Relaxed structures: BaCrS3

The amount of Yb in BaCrS3 was varied, by putting it in place of one Ba atom in cells of 30 and 20 atoms. In each cell the atoms and the lattice relaxed.

BaCrS3 (P63/mmc), spin-polarized, relaxed in r2SCAN (our DFT code):
{"group": "P6_3/mmc", "cell": {"a": 6.752, "c": 5.613}, "sites": [["Ba", "2c", "1/3", "2/3", 0.25], ["Cr", "2a", 0, 0, 0], ["S", "6h", 0.1623, 0.3246, 0.75]]}

BaCrS3 (P63/mmc), spin-polarized, relaxed in MS0 (VASP):
{"group": "P6_3/mmc", "cell": {"a": 6.811, "c": 5.588}, "sites": [["Ba", "2c", "1/3", "2/3", 0.25], ["Cr", "2a", 0, 0, 0], ["S", "6h", 0.1608, 0.3215, 0.75]]}

BaCrS3 (P63/mmc), spin-polarized, relaxed in HSE06 (our DFT code):
{"group": "P6_3/mmc", "cell": {"a": 6.78, "c": 5.569}, "sites": [["Ba", "2c", "1/3", "2/3", 0.25], ["Cr", "2a", 0, 0, 0], ["S", "6h", 0.1611, 0.3221, 0.75]]}

BaCrS3 (P63/mmc), spin-polarized, relaxed in HSE03 (our DFT code):
{"group": "P6_3/mmc", "cell": {"a": 6.779, "c": 5.576}, "sites": [["Ba", "2c", "1/3", "2/3", 0.25], ["Cr", "2a", 0, 0, 0], ["S", "6h", 0.1612, 0.3224, 0.75]]}

Yb substituting for Ba in BaCrS3 (P63/mmc), 16.7% Yb, spin-polarized, relaxed in PBEsol (our DFT code):
{"group": "R32", "cell": {"a": 11.279, "c": 16.428}, "sites": [["Ba", "6c", 0, 0, 0.1614], ["Ba", "9d", 0, 0.3288, 0], ["Cr", "18f", 0.0018, 0.6558, 0.0829], ["S", "9d", 0, 0.8239, 0], ["S", "9e", 0, 0.5078, 0.5], ["S", "18f", 0.0096, 0.8428, 0.3312], ["S", "18f", 0.0171, 0.5067, 0.1721], ["Yb", "3b", 0, 0, 0.5]]}

Yb substituting for Ba in BaCrS3 (P63/mmc), 16.7% Yb, spin-polarized, relaxed in r2SCAN (VASP):
{"group": "R32", "cell": {"a": 11.415, "c": 17.247}, "sites": [["Ba", "6c", 0, 0, 0.1626], ["Ba", "9d", 0, 0.3267, 0], ["Cr", "18f", 0.0006, 0.6541, 0.0795], ["S", "9d", 0, 0.8227, 0], ["S", "9e", 0, 0.5113, 0.5], ["S", "18f", 0.0125, 0.8453, 0.3303], ["S", "18f", 0.0309, 0.5163, 0.172], ["Yb", "3b", 0, 0, 0.5]]}

Yb substituting for Ba in BaCrS3 (P63/mmc), 25% Yb, spin-polarized, relaxed in PBEsol (our DFT code) (doubtful):
{"group": "P-6m2", "cell": {"a": 6.493, "c": 10.897}, "sites": [["Ba", "1b", 0, 0, 0.5], ["Ba", "2h", "1/3", "2/3", 0.2476], ["Cr", "2i", "2/3", "1/3", 0.1255], ["Cr", "2i", "2/3", "1/3", 0.3742], ["S", "3j", 0, 0.5, 0], ["S", "3k", 0.5015, 0.003, 0.5], ["S", "6n", 0.3305, 0.1652, 0.2462], ["Yb", "1a", 0, 0, 0]]}

Yb substituting for Ba in BaCrS3 (P63/mmc), 25% Yb, spin-polarized, relaxed in MS0 (VASP) (doubtful):
{"group": "P-6m2", "cell": {"a": 6.623, "c": 11.226}, "sites": [["Ba", "1b", 0, 0, 0.5], ["Ba", "2h", "1/3", "2/3", 0.2608], ["Cr", "2i", "2/3", "1/3", 0.1206], ["Cr", "2i", "2/3", "1/3", 0.3644], ["S", "3j", 0.5008, 0.0016, 0], ["S", "3k", 0.5069, 0.0137, 0.5], ["S", "6n", 0.3293, 0.1646, 0.2377], ["Yb", "1a", 0, 0, 0]]}

Yb substituting for Ba in BaCrS3 (P63/mmc), 25% Yb, spin-polarized, relaxed in r2SCAN (VASP) (doubtful):
{"group": "P-6m2", "cell": {"a": 6.553, "c": 11.343}, "sites": [["Ba", "1b", 0, 0, 0.5], ["Ba", "2h", "1/3", "2/3", 0.2493], ["Cr", "2i", "2/3", "1/3", 0.13], ["Cr", "2i", "2/3", "1/3", 0.369], ["S", "3j", 0.5013, 0.0026, 0], ["S", "3k", 0.5043, 0.0086, 0.5], ["S", "6n", 0.3264, 0.1632, 0.2423], ["Yb", "1a", 0, 0, 0]]}

Yb substituting for Ba in BaCrS3 (P63/mmc), 25% Yb, spin-polarized, relaxed in HSE06 (our DFT code):
{"group": "P-6m2", "cell": {"a": 6.708, "c": 11.11}, "sites": [["Ba", "1b", 0, 0, 0.5], ["Ba", "2h", "1/3", "2/3", 0.2481], ["Cr", "2i", "2/3", "1/3", 0.1248], ["Cr", "2i", "2/3", "1/3", 0.3746], ["S", "3j", 0.504, 0.0079, 0], ["S", "3k", 0.5047, 0.0093, 0.5], ["S", "6n", 0.3404, 0.1702, 0.2477], ["Yb", "1a", 0, 0, 0]]}

Yb substituting for Ba in BaCrS3 (P63/mmc), 25% Yb, spin-polarized, relaxed in HSE03 (our DFT code):
{"group": "P-6m2", "cell": {"a": 6.701, "c": 11.125}, "sites": [["Ba", "1b", 0, 0, 0.5], ["Ba", "2h", "1/3", "2/3", 0.2483], ["Cr", "2i", "2/3", "1/3", 0.1247], ["Cr", "2i", "2/3", "1/3", 0.3745], ["S", "3j", 0.5036, 0.0072, 0], ["S", "3k", 0.5044, 0.0089, 0.5], ["S", "6n", 0.3397, 0.1699, 0.2475], ["Yb", "1a", 0, 0, 0]]}
